Relaxed structures: amorphous Hf40La25Ti25Al10 oxide

A learned potential made each cell by melting and quenching, and DFT then relaxed it at 0 K.

A cell of the glass, with its volume free (Al3Hf14La9O64Ti9), relaxed in r2SCAN+rVV10:
99
Lattice="10.9725 0 0 0 10.9725 0 0 0 10.9725" pbc="T T T"
Ti 8.931 8.401 0.015
La 2.686 3.05 0.138
Hf 9.959 2.538 0.153
O 5.235 3.587 0.227
O 8.147 3.854 0.19
O 4.569 8.785 0.182
Hf 0.647 6.206 0.425
O 1.716 7.885 0.6
O 0.142 4.149 0.689
O 9.635 6.796 0.818
O 1.721 10.67 0.833
O 9.997 0.493 0.923
Hf 5.34 5.445 1.106
Hf 7.777 0.021 1.36
O 6.88 1.993 1.659
O 3.786 1.464 1.779
O 3.96 6.724 1.827
O 6.781 6.839 1.801
O 8.901 9.046 1.871
Al 7.93 3.631 1.96
O 3.876 4.186 2.098
Ti 5.118 2.621 2.245
O 9.436 2.725 2.187
O 0.935 2.153 2.353
O 1.107 5.848 2.368
Ti 8.486 6.765 2.414
O 6.416 4.315 2.622
Hf 2.218 0.51 2.658
O 8.921 5.027 2.711
O 6.347 10.502 2.69
La 5.014 8.624 2.936
Hf 0.072 4.218 3.067
O 8.785 0.369 3.212
Ti 10.376 1.395 3.22
Hf 2.948 5.656 3.33
O 0.339 10.809 3.488
O 2.952 9.852 3.606
Hf 9.663 9.394 3.82
O 5.246 2.411 4.032
O 8.569 7.589 4.004
O 1.878 4.129 4.078
O 2.98 7.374 4.414
O 2.668 1.335 4.551
O 10.508 2.661 4.569
O 4.449 5.13 4.597
O 10.625 5.481 4.611
O 0.223 8.427 4.56
Al 1.901 8.737 4.551
La 6.906 0.551 4.781
Hf 6.254 4.189 4.773
O 7.792 2.85 4.858
O 5.667 8.58 5.169
O 8.596 9.899 5.387
Al 9.246 2.947 5.812
Ti 3.101 0.175 5.855
La 3.191 3.407 5.862
O 6.952 5.561 6.076
O 2.251 9.481 6.186
O 4.925 0.317 6.253
Ti 10.893 5.672 6.309
La 7.656 7.938 6.29
O 5.452 3.554 6.535
O 9.428 1.474 6.743
La 4.013 7.778 6.743
O 9.607 4.3 6.87
O 1.462 6.78 6.897
O 1.213 4.356 6.955
O 2.561 1.172 7.19
O 9.782 7.016 7.178
O 3.93 5.448 7.502
Ti 5.792 5.132 7.55
O 6.048 7.071 7.924
La 0.608 2.234 7.996
La 0.467 8.468 8.018
O 6.991 1.783 8.147
O 7.407 10.189 8.052
Hf 5.574 0.248 8.193
Hf 8.703 0.717 8.431
Hf 2.154 5.484 8.544
O 4.909 9.374 8.509
O 10.642 10.955 8.788
O 2.433 3.497 8.947
O 6.702 4.36 8.905
La 8.943 5.247 9.013
O 2.735 7.576 9.008
O 9.569 2.814 9.177
O 0.249 6.048 9.352
O 8.031 7.425 9.71
O 5.081 1.301 9.794
Hf 6.039 8.232 9.756
Hf 6.622 2.614 10.056
O 10.477 9.034 10.337
O 0.739 1.713 10.372
O 5.169 6.474 10.376
O 8.084 1.151 10.484
O 2.529 5.532 10.681
Ti 3.301 7.503 10.831
Ti 0.307 10.828 10.764
O 7.319 9.522 10.939

A cell of the glass, with its volume free (Al4Hf14La8O64Ti9), relaxed in r2SCAN+rVV10:
99
Lattice="10.971 0 0 0 10.971 0 0 0 10.971" pbc="T T T"
O 6.403 1.245 0.322
O 2.732 7.975 0.262
Ti 4.037 9.072 0.953
O 7.259 7.435 1.06
La 4.501 3.16 1.185
Hf 9.273 7.219 1.188
O 10.816 8.573 1.156
O 3.552 5.401 1.31
O 8.064 2.747 1.528
La 10.712 2.698 1.495
O 8.891 0.259 1.585
O 2.313 2.475 1.671
O 3.238 10.492 1.692
Ti 7.229 0.886 2.109
O 9.8 5.614 2.163
Al 2.279 0.877 2.329
O 4.812 8.289 2.379
O 0.546 0.575 2.505
Al 6.886 8.332 2.593
Hf 10.055 9.998 2.607
O 6.646 10.135 2.592
O 8.751 8.471 2.812
O 5.172 1.438 2.891
O 5.704 4.19 3.053
La 7.852 4.624 3.134
La 4.183 6.127 3.505
O 9.88 3.187 3.698
O 1.69 6.548 3.683
O 0.755 9.266 3.707
O 7.52 1.715 3.811
O 6.52 7.138 3.889
La 4.625 10.249 3.995
O 2.631 0.658 4.062
O 9.772 0.08 4.388
Hf 5.581 2.595 4.458
La 10.806 5.328 4.536
O 3.881 3.612 4.74
Hf 0.868 0.094 4.8
Ti 1.526 7.986 4.768
Hf 9.104 1.916 5.113
O 3.327 7.985 5.224
O 8.326 5.834 5.321
O 6.32 9.375 5.534
O 7.213 3.367 5.707
O 0.284 7.217 5.807
O 0.204 1.58 5.945
O 1.447 4.414 5.933
O 4.778 6.012 5.914
O 5.581 1.204 5.977
Hf 6.796 7.385 5.965
O 9.822 3.573 6.279
O 1.19 9.777 6.271
O 3.755 10.341 6.268
Hf 3.469 4.281 6.544
O 8.075 1.205 6.823
Ti 0.642 3.081 6.919
Hf 8.345 4.795 7.031
Ti 3.815 7.327 7.02
O 8.301 7.948 7.117
Hf 5.615 10.409 7.138
Al 6.551 2.348 7.188
O 5.11 3.478 7.413
O 5.357 8.169 7.494
O 2.478 2.864 7.626
Ti 2.571 10.136 7.614
O 6.785 5.924 7.844
La 10.461 8.079 7.777
O 9.971 5.62 7.891
O 3.256 5.787 7.963
O 2.521 8.348 7.951
O 9.927 10.453 8.012
Ti 8.345 0.24 8.351
O 1.56 0.663 8.415
O 7.484 3.442 8.426
O 6.201 1.173 8.574
O 7.125 9.88 8.603
O 0.208 3.271 8.669
O 4.182 10.457 8.666
Hf 5.546 4.69 9.006
Ti 0.093 0.268 9.415
Hf 2.131 2.605 9.629
La 6.85 7.753 9.574
Hf 10.639 5.102 9.693
O 9.067 1.156 9.76
O 0.61 9.55 9.779
O 3.744 3.997 9.871
O 4.906 6.423 9.911
Ti 5.16 0.421 10.004
O 0.964 6.731 9.986
O 9.287 6.86 10.189
O 3.752 1.447 10.372
Hf 7.816 2.725 10.497
Hf 2.955 5.858 10.479
O 1.373 4.31 10.619
O 0.695 1.447 10.671
O 9.426 3.926 10.692
O 6.33 4.061 10.71
O 5.341 9.635 10.816
Al 1.038 8.268 10.862

A cell of the glass, with its volume free (Al3Hf14La9O64Ti9), relaxed in r2SCAN+rVV10:
99
Lattice="10.8046 0 0 0 10.8046 0 0 0 10.8046" pbc="T T T"
O 2.823 3.651 0.285
La 4.28 8.135 0.256
O 0.928 10.71 0.286
La 2.825 1.156 0.548
O 8.692 10.096 0.64
Hf 6.75 10.702 0.58
La 8.359 5.707 0.777
O 0.573 2.452 0.944
O 9.976 7.673 0.931
Hf 10.15 0.77 1.147
O 1.993 8.209 1.145
O 6.04 6.005 1.402
Ti 0.706 6.721 1.431
O 7.416 3.52 1.597
La 4.838 4.081 1.789
O 10.734 5.047 1.752
O 6.654 9.003 1.759
O 2.422 5.544 1.949
Ti 1.364 3.808 1.959
Ti 8.746 8.823 2.117
O 6.568 1.043 2.272
O 3.173 10.446 2.27
O 10.387 9.932 2.427
O 4.387 7.917 2.6
O 2.981 2.784 2.68
O 8.189 7.154 2.702
O 9.266 1.498 2.881
Hf 1.553 9.524 3.038
Hf 6.166 7.051 3.111
O 0.895 7.371 3.227
Ti 7.507 2.31 3.302
La 5.121 10.209 3.435
Hf 2.944 6.769 3.501
O 1.21 0.708 3.719
O 4.606 5.574 3.678
O 0.816 3.412 3.784
O 8.364 9.64 3.795
O 6.075 3.344 3.964
Hf 9.906 0.16 4.374
O 2.783 8.641 4.549
Hf 2.492 2.093 4.59
O 8.914 3.679 4.579
O 4.253 1.089 4.666
O 6.777 5.928 4.724
O 6.051 8.504 4.697
O 0.292 9.446 4.781
O 7.263 1.252 4.861
Al 5.404 4.768 5.122
O 2.188 5.842 5.098
Ti 10.629 3.345 5.314
O 4.099 3.496 5.547
O 9.038 7.176 5.451
Hf 7.816 8.711 5.58
Hf 8.365 5.251 5.706
O 10.42 1.564 5.822
La 0.536 7.456 5.784
Hf 5.693 1.992 5.854
O 1.652 3.335 6.19
O 10.404 4.985 6.311
O 9.043 10.175 6.316
O 6.663 4.035 6.418
O 2.391 1.042 6.502
Ti 2.925 4.928 6.55
O 4.556 5.823 6.482
La 3.272 9.663 6.781
O 5.209 0.139 6.915
Ti 10.474 0.028 7.443
O 7.139 8.115 7.406
O 0.929 9.539 7.36
O 8.34 5.253 7.745
O 1.737 5.96 7.713
O 6.354 2.127 7.864
Ti 2.146 2.25 7.863
O 9.084 2.687 8.023
Al 7.505 3.514 7.992
O 3.343 3.835 8.139
Hf 10.453 5.507 8.419
La 5.996 6.094 8.395
O 9.948 7.447 8.455
O 0.575 1.363 8.553
O 0.913 3.74 8.831
Hf 5.37 0.693 8.857
Hf 8.243 8.692 8.938
O 9.747 10.146 8.926
O 3.399 1.284 8.951
O 3.209 8.852 8.952
O 6.928 10.215 9.336
Ti 10.185 2.716 9.417
O 6.979 4.113 9.63
Hf 2.538 4.989 9.642
La 0.949 8.752 9.705
O 4.192 6.066 9.863
O 9.655 4.446 9.956
O 7.359 7.319 10.022
O 1.011 6.247 10.227
O 6.073 1.749 10.572
O 8.904 1.864 10.657
Al 7.401 2.844 10.782
O 4.814 10.408 10.787

A cell of the glass, with its volume free (Al4Hf14La10O65Ti8), relaxed in r2SCAN+rVV10:
101
Lattice="10.9835 0 0 0 10.9835 0 0 0 10.9835" pbc="T T T"
La 7.561 2.277 0.13
O 5.306 2.399 0.082
O 5.67 10.797 0.212
O 9.914 6.871 0.3
O 0.068 10.427 0.432
O 8.422 4.456 0.602
O 6.045 7.992 0.658
O 8.487 9.337 0.819
O 5.081 5.632 0.897
O 9.711 1.736 1.188
O 1.438 2.275 1.217
O 2.616 8.408 1.198
Al 1.943 4.115 1.541
O 0.133 4.598 1.539
La 8.02 6.65 1.526
La 3.939 1.177 1.636
Hf 6.543 9.724 1.574
O 3.708 3.606 1.782
Hf 9.649 10.736 1.854
O 7.688 0.352 2.222
Ti 10.828 2.575 2.417
O 2.437 5.793 2.363
Ti 2.438 7.714 2.763
Hf 4.328 5.211 2.851
O 5.261 10.527 2.976
O 6.008 2.518 3.09
O 0.503 7.391 3.074
O 10.852 0.917 3.223
O 7.258 8.366 3.19
O 1.455 3.577 3.33
Ti 10.933 5.589 3.331
O 9.183 5.866 3.363
O 6.239 5.793 3.518
O 4.205 7.373 3.482
O 9.794 9.742 3.701
Ti 6.538 0.96 3.758
O 9.865 3.422 3.794
Al 5.893 7.487 3.925
O 3.086 1.269 3.967
O 1.991 9.145 3.956
La 7.537 3.98 4.386
O 8.085 1.554 4.537
Al 0.29 8.806 4.452
Ti 2.406 2.699 4.692
O 3.878 4.333 4.673
Hf 9.998 0.619 5.101
O 0.386 5.354 5.132
Hf 8.328 8.702 5.149
La 3.766 10.2 5.161
O 5.645 0.56 5.343
O 10.084 7.801 5.288
O 0.756 2.071 5.394
O 6.227 8.29 5.421
Hf 10.529 3.674 5.814
O 0.278 10.196 5.862
O 8.501 10.429 6.02
O 8.752 4.677 6.313
O 3.097 2.753 6.523
O 9.49 1.935 6.604
O 6.219 3.45 6.596
Hf 4.409 4.395 6.689
O 1.459 8.128 6.668
O 4.148 8.477 6.853
O 8.148 7.779 7
O 5.803 5.886 7.061
La 6.831 1.091 7.239
La 10.396 6.644 7.263
O 2.517 10.931 7.294
O 2.717 5.692 7.373
Hf 6.118 7.885 7.447
Ti 0.936 9.871 7.629
O 0.221 3.85 7.655
Ti 2.844 7.55 7.684
Al 3.107 1.556 7.825
Hf 7.401 4.769 8.017
O 4.728 1.071 8.249
O 6.416 9.756 8.213
Hf 9.846 2.021 8.559
O 10.601 8.759 8.552
O 0.165 0.42 8.681
O 7.958 2.978 8.723
O 3.952 3.969 8.671
Hf 1.869 4.306 8.815
O 9.054 5.46 8.904
O 2.195 8.843 8.937
O 2.067 2.215 9.085
O 4.458 7.427 9.138
O 7.088 7.299 9.292
La 8.502 9.35 9.346
O 8.537 0.699 9.423
O 0.729 5.94 9.42
La 4.313 10.1 9.444
O 6.128 4.94 9.714
O 10.729 3.014 10.077
Ti 5.672 6.768 10.298
Hf 1.037 1.125 10.578
Hf 10.096 4.981 10.571
Hf 4.47 4.078 10.668
La 0.799 8.137 10.742
O 2.746 0.231 10.832
O 2.422 4.456 10.78

A cell of the glass, with its volume free (Al4Hf14La8O64Ti9), relaxed in r2SCAN+rVV10:
99
Lattice="10.9316 0 0 0 10.9316 0 0 0 10.9316" pbc="T T T"
Ti 0.851 3.176 0.11
Hf 3.681 4.83 0.332
O 4.512 2.708 0.624
O 2.914 6.694 0.571
O 5.617 5.222 0.736
O 1.387 1.55 0.75
O 7.468 3.03 0.816
O 9.056 7.384 0.843
O 7.28 9.491 0.814
O 9.906 2.712 1.01
O 0.305 4.72 0.975
Al 9.015 9.259 0.994
La 0.549 6.962 1.137
Hf 3.393 8.637 1.069
O 3.77 10.746 1.207
O 9.997 10.829 1.396
O 6.456 1.02 1.505
Hf 8.487 1.327 1.811
O 1.519 9.044 1.752
O 2.637 3.747 1.92
Hf 3.033 1.535 1.968
O 8.341 5.072 2.269
Hf 10.029 4.076 2.604
O 4.506 8.244 2.687
O 9.645 8.826 2.702
La 6.395 3.972 2.919
Hf 8.442 6.983 2.93
O 1.81 6.436 3.03
La 5.718 10.397 3.018
Hf 0.448 10.117 3.091
O 10.33 6.175 3.214
O 4.341 5.419 3.286
O 1.897 0.522 3.363
O 4.476 1.793 3.369
O 8.82 2.618 3.37
O 7.951 0.136 3.488
Ti 2.62 4.826 3.467
O 7.164 8.601 3.508
O 6.718 6.21 3.848
Al 5.087 6.972 3.791
O 0.709 3.943 3.865
Ti 8.591 9.498 4.388
Ti 0.656 6.833 4.525
O 1.096 8.624 4.53
O 10.202 10.567 4.734
O 2.947 3.595 4.947
O 9.095 7.663 4.876
Hf 4.218 2.09 5.349
O 5.894 3.233 5.262
O 2.145 5.858 5.26
O 4.845 0.056 5.475
O 4.916 7.349 5.515
Ti 1.13 4.141 5.732
O 8.07 4.63 5.833
O 10.833 5.655 5.932
O 7.512 9.682 6.006
La 9.297 1.32 6.093
La 7.236 7.077 6.162
La 2.547 9.868 6.19
O 10.609 3.19 6.327
O 2.621 1.38 6.588
Ti 9.462 4.749 6.891
O 7.008 1.388 7.043
La 3.818 5.755 7.021
Hf 6.096 10.608 7.067
Hf 6.665 3.454 7.159
O 4.602 2.971 7.437
O 2.002 4.141 7.411
O 6.212 5.394 7.649
O 2.642 7.669 7.556
O 8.998 6.382 7.758
O 0.918 9.615 7.902
O 4.287 9.973 7.907
O 8.643 3.396 7.981
O 9.628 0.346 8.104
Hf 2.86 2.566 8.261
Ti 1.501 8.205 8.797
O 7.005 9.815 8.8
Al 8.479 10.657 9.236
O 2.566 0.824 9.296
O 6.595 3.31 9.431
O 4.324 5.339 9.415
O 10.81 2.653 9.588
O 0.202 7.106 9.611
Ti 3.93 10.518 9.619
O 5.299 0.76 9.666
Hf 9.093 7.023 9.674
O 7.015 7.324 9.709
Hf 6.326 5.366 9.8
La 0.388 0.147 9.948
Hf 8.768 3.104 10.075
O 2.399 3.631 10.078
O 8.513 5.154 10.137
O 2.276 9.23 10.143
O 9.388 9.319 10.085
Al 6.504 8.914 10.295
O 8.285 1.08 10.356
O 4.785 8.943 10.494
Ti 6.02 1.99 10.922

A cell of the glass, with its volume free (Al3Hf14La9O64Ti9), relaxed in r2SCAN+rVV10:
99
Lattice="10.872 0 0 0 10.872 0 0 0 10.872" pbc="T T T"
Hf 3.93 3.35 0.433
O 5.089 5.205 0.501
O 0.495 5.472 0.506
Hf 0.909 7.495 0.548
O 9.718 7.492 0.696
O 3.872 8.307 0.844
O 6.733 8.765 0.888
Hf 4.871 10.306 0.923
O 9.67 0.24 1.037
O 3.476 0.985 0.994
La 0.982 1.46 1.349
O 7.409 6.395 1.488
La 7.795 1.715 1.584
O 5.47 3.012 1.708
O 2.667 6.369 1.81
O 10.313 2.975 2.097
O 1.126 8.703 2.117
O 2.9 3.66 2.175
La 9.603 5.391 2.248
Hf 6.123 4.845 2.26
O 5.698 0.549 2.44
O 7.835 3.939 2.45
Al 3.786 7.673 2.514
Ti 6.694 7.933 2.632
O 5.233 6.657 2.792
Al 2.301 5.061 3.007
O 5.061 9.07 3.012
La 3.971 2.029 3.527
O 7.633 9.837 3.504
O 0.672 4.85 3.598
O 1.388 1.731 3.711
O 8.732 1.65 3.858
Ti 0.978 8.524 3.922
Al 6.002 10.476 3.882
O 7.688 7.133 3.958
O 2.837 7.864 3.985
Hf 10.559 2.808 4.105
O 0.048 10.156 4.142
O 5.62 4.259 4.206
O 10.74 7.153 4.263
O 3.311 10.721 4.429
O 3.111 4.968 4.62
O 9.331 4.434 4.68
Hf 9.024 10.666 4.723
O 5.842 1.288 4.832
Hf 1.522 0.404 5.389
La 7.422 3.154 5.378
Ti 4.775 5.466 5.389
Ti 10.793 5.594 5.394
O 5.21 7.237 5.414
Hf 3.849 8.968 5.396
O 5.789 9.728 5.513
O 10.447 1.309 5.641
O 1.697 9.178 5.709
O 0.574 3.748 5.846
O 2.855 2.218 5.879
Hf 7.397 7.236 5.933
O 8.858 8.963 6.043
O 7.849 0.509 6.281
Ti 2.39 3.853 6.409
O 6.627 5.388 6.452
Ti 5.737 0.623 6.567
O 1.162 6.073 6.644
O 9.248 6.307 6.629
O 4.074 4.744 6.942
O 4.14 10.675 7.142
O 3.551 8.171 7.311
O 1.281 0.329 7.383
O 6.004 2.247 7.434
O 8.506 3.601 7.49
O 6.789 8.213 7.629
Hf 8.117 9.838 7.694
La 1.299 8.107 7.756
La 10.489 2.158 7.86
O 1.87 3.354 8.111
Ti 8.982 5.191 8.1
O 6.365 10.654 8.299
Hf 4.994 9.009 8.393
La 5.722 4.628 8.648
O 9.11 0.436 8.715
O 10.532 4.687 8.813
La 2.815 1.033 8.946
Ti 6.428 1.55 9.392
O 7.817 5.916 9.366
O 8.759 8.862 9.408
O 5.117 7.23 9.529
O 4.787 2.441 9.675
Hf 1.471 4.707 9.761
O 3.518 4.832 9.781
O 2.152 6.809 9.844
O 4.157 10.055 9.83
O 0.615 0.869 9.902
O 7.494 2.757 10.036
O 0.641 8.901 9.97
Hf 10.088 10.342 10.196
O 1.961 3.014 10.687
Ti 3.924 6.613 10.711
Hf 7.943 7.499 10.689
O 6.376 0.448 10.837
